Relaxed structures: HfNi6Sn

In HfNi6Sn, every Sn atom was replaced by Al, Ga or Sb. Each began in the structure of HfNi6Sn, and the atoms and the lattice relaxed within its symmetry.

HfNi6Sn (P4/mmm), relaxed in LDA (VASP):
{"group": "P4/mmm", "cell": {"a": 3.646, "c": 7.259}, "sites": [["Hf", "1a", 0, 0, 0], ["Ni", "1c", 0.5, 0.5, 0], ["Ni", "1d", 0.5, 0.5, 0.5], ["Ni", "4i", 0, 0.5, 0.2486], ["Sn", "1b", 0, 0, 0.5]]}

HfNi6Sn (P4/mmm), relaxed in TM (VASP):
{"group": "P4/mmm", "cell": {"a": 3.683, "c": 7.326}, "sites": [["Hf", "1a", 0, 0, 0], ["Ni", "1c", 0.5, 0.5, 0], ["Ni", "1d", 0.5, 0.5, 0.5], ["Ni", "4i", 0, 0.5, 0.2495], ["Sn", "1b", 0, 0, 0.5]]}

HfNi6Sn (P4/mmm), relaxed in r2SCAN+SOC (our DFT code):
{"group": "P4/mmm", "cell": {"a": 3.695, "c": 7.351}, "sites": [["Hf", "1a", 0, 0, 0], ["Ni", "1c", 0.5, 0.5, 0], ["Ni", "1d", 0.5, 0.5, 0.5], ["Ni", "4i", 0, 0.5, 0.2496], ["Sn", "1b", 0, 0, 0.5]]}

HfNi6Sn (P4/mmm), relaxed in optB88-vdW (SIESTA):
{"group": "P4/mmm", "cell": {"a": 3.745, "c": 7.461}, "sites": [["Hf", "1a", 0, 0, 0], ["Ni", "1c", 0.5, 0.5, 0], ["Ni", "1d", 0.5, 0.5, 0.5], ["Ni", "4i", 0, 0.5, 0.2458], ["Sn", "1b", 0, 0, 0.5]]}

HfNi6Al (P4/mmm), relaxed in r2SCAN (our DFT code):
{"group": "P4/mmm", "cell": {"a": 3.648, "c": 7.065}, "sites": [["Al", "1b", 0, 0, 0.5], ["Hf", "1a", 0, 0, 0], ["Ni", "1c", 0.5, 0.5, 0], ["Ni", "1d", 0.5, 0.5, 0.5], ["Ni", "4i", 0, 0.5, 0.2642]]}

HfNi6Al (P4/mmm), relaxed in PBEsol (our DFT code):
{"group": "P4/mmm", "cell": {"a": 3.632, "c": 7.074}, "sites": [["Al", "1b", 0, 0, 0.5], ["Hf", "1a", 0, 0, 0], ["Ni", "1c", 0.5, 0.5, 0], ["Ni", "1d", 0.5, 0.5, 0.5], ["Ni", "4i", 0, 0.5, 0.263]]}

HfNi6Al (P4/mmm), relaxed in LDA (VASP):
{"group": "P4/mmm", "cell": {"a": 3.591, "c": 7.005}, "sites": [["Al", "1b", 0, 0, 0.5], ["Hf", "1a", 0, 0, 0], ["Ni", "1c", 0.5, 0.5, 0], ["Ni", "1d", 0.5, 0.5, 0.5], ["Ni", "4i", 0, 0.5, 0.2624]]}

HfNi6Al (P4/mmm), relaxed in r2SCAN+SOC (our DFT code):
{"group": "P4/mmm", "cell": {"a": 3.647, "c": 7.065}, "sites": [["Al", "1b", 0, 0, 0.5], ["Hf", "1a", 0, 0, 0], ["Ni", "1c", 0.5, 0.5, 0], ["Ni", "1d", 0.5, 0.5, 0.5], ["Ni", "4i", 0, 0.5, 0.2639]]}

HfNi6Al (P4/mmm), relaxed in HSE06 (our DFT code):
{"group": "P4/mmm", "cell": {"a": 3.649, "c": 7.065}, "sites": [["Al", "1b", 0, 0, 0.5], ["Hf", "1a", 0, 0, 0], ["Ni", "1c", 0.5, 0.5, 0], ["Ni", "1d", 0.5, 0.5, 0.5], ["Ni", "4i", 0, 0.5, 0.2639]]}

HfNi6Ga (P4/mmm), relaxed in PBEsol (our DFT code):
{"group": "P4/mmm", "cell": {"a": 3.64, "c": 7.07}, "sites": [["Ga", "1b", 0, 0, 0.5], ["Hf", "1a", 0, 0, 0], ["Ni", "1c", 0.5, 0.5, 0], ["Ni", "1d", 0.5, 0.5, 0.5], ["Ni", "4i", 0, 0.5, 0.2626]]}

HfNi6Ga (P4/mmm), relaxed in LDA (VASP):
{"group": "P4/mmm", "cell": {"a": 3.598, "c": 6.998}, "sites": [["Ga", "1b", 0, 0, 0.5], ["Hf", "1a", 0, 0, 0], ["Ni", "1c", 0.5, 0.5, 0], ["Ni", "1d", 0.5, 0.5, 0.5], ["Ni", "4i", 0, 0.5, 0.2622]]}

HfNi6Ga (P4/mmm), relaxed in r2SCAN+SOC (our DFT code):
{"group": "P4/mmm", "cell": {"a": 3.655, "c": 7.062}, "sites": [["Ga", "1b", 0, 0, 0.5], ["Hf", "1a", 0, 0, 0], ["Ni", "1c", 0.5, 0.5, 0], ["Ni", "1d", 0.5, 0.5, 0.5], ["Ni", "4i", 0, 0.5, 0.2633]]}

HfNi6Ga (P4/mmm), relaxed in HSE06 (our DFT code):
{"group": "P4/mmm", "cell": {"a": 3.659, "c": 7.078}, "sites": [["Ga", "1b", 0, 0, 0.5], ["Hf", "1a", 0, 0, 0], ["Ni", "1c", 0.5, 0.5, 0], ["Ni", "1d", 0.5, 0.5, 0.5], ["Ni", "4i", 0, 0.5, 0.2625]]}

HfNi6Sb (P4/mmm), relaxed in LDA (VASP):
{"group": "P4/mmm", "cell": {"a": 3.652, "c": 7.249}, "sites": [["Hf", "1a", 0, 0, 0], ["Ni", "1c", 0.5, 0.5, 0], ["Ni", "1d", 0.5, 0.5, 0.5], ["Ni", "4i", 0, 0.5, 0.2491], ["Sb", "1b", 0, 0, 0.5]]}

HfNi6Sb (P4/mmm), relaxed in TM (VASP):
{"group": "P4/mmm", "cell": {"a": 3.684, "c": 7.311}, "sites": [["Hf", "1a", 0, 0, 0], ["Ni", "1c", 0.5, 0.5, 0], ["Ni", "1d", 0.5, 0.5, 0.5], ["Ni", "4i", 0, 0.5, 0.2507], ["Sb", "1b", 0, 0, 0.5]]}

HfNi6Sb (P4/mmm), relaxed in r2SCAN+SOC (our DFT code):
{"group": "P4/mmm", "cell": {"a": 3.7, "c": 7.343}, "sites": [["Hf", "1a", 0, 0, 0], ["Ni", "1c", 0.5, 0.5, 0], ["Ni", "1d", 0.5, 0.5, 0.5], ["Ni", "4i", 0, 0.5, 0.2502], ["Sb", "1b", 0, 0, 0.5]]}

HfNi6Sb (P4/mmm), relaxed in optB88-vdW (SIESTA):
{"group": "P4/mmm", "cell": {"a": 3.753, "c": 7.457}, "sites": [["Hf", "1a", 0, 0, 0], ["Ni", "1c", 0.5, 0.5, 0], ["Ni", "1d", 0.5, 0.5, 0.5], ["Ni", "4i", 0, 0.5, 0.2457], ["Sb", "1b", 0, 0, 0.5]]}

HfNi6Al (P4/mmm), held on the lattice of HfNi6Sn, relaxed in r2SCAN (our DFT code):
{"group": "P4/mmm", "cell": {"a": 3.697, "c": 7.353}, "sites": [["Al", "1b", 0, 0, 0.5], ["Hf", "1a", 0, 0, 0], ["Ni", "1c", 0.5, 0.5, 0], ["Ni", "1d", 0.5, 0.5, 0.5], ["Ni", "4i", 0, 0.5, 0.2631]]}

HfNi6Al (P4/mmm), held on the lattice of HfNi6Sn, relaxed in PBEsol (our DFT code):
{"group": "P4/mmm", "cell": {"a": 3.683, "c": 7.333}, "sites": [["Al", "1b", 0, 0, 0.5], ["Hf", "1a", 0, 0, 0], ["Ni", "1c", 0.5, 0.5, 0], ["Ni", "1d", 0.5, 0.5, 0.5], ["Ni", "4i", 0, 0.5, 0.262]]}

HfNi6Al (P4/mmm), held on the lattice of HfNi6Sn, relaxed in LDA (VASP):
{"group": "P4/mmm", "cell": {"a": 3.646, "c": 7.26}, "sites": [["Al", "1b", 0, 0, 0.5], ["Hf", "1a", 0, 0, 0], ["Ni", "1c", 0.5, 0.5, 0], ["Ni", "1d", 0.5, 0.5, 0.5], ["Ni", "4i", 0, 0.5, 0.2615]]}

HfNi6Al (P4/mmm), held on the lattice of HfNi6Sn, relaxed in r2SCAN+SOC (our DFT code):
{"group": "P4/mmm", "cell": {"a": 3.695, "c": 7.351}, "sites": [["Al", "1b", 0, 0, 0.5], ["Hf", "1a", 0, 0, 0], ["Ni", "1c", 0.5, 0.5, 0], ["Ni", "1d", 0.5, 0.5, 0.5], ["Ni", "4i", 0, 0.5, 0.2628]]}

HfNi6Al (P4/mmm), held on the lattice of HfNi6Sn, relaxed in HSE06 (our DFT code):
{"group": "P4/mmm", "cell": {"a": 3.695, "c": 7.353}, "sites": [["Al", "1b", 0, 0, 0.5], ["Hf", "1a", 0, 0, 0], ["Ni", "1c", 0.5, 0.5, 0], ["Ni", "1d", 0.5, 0.5, 0.5], ["Ni", "4i", 0, 0.5, 0.2626]]}
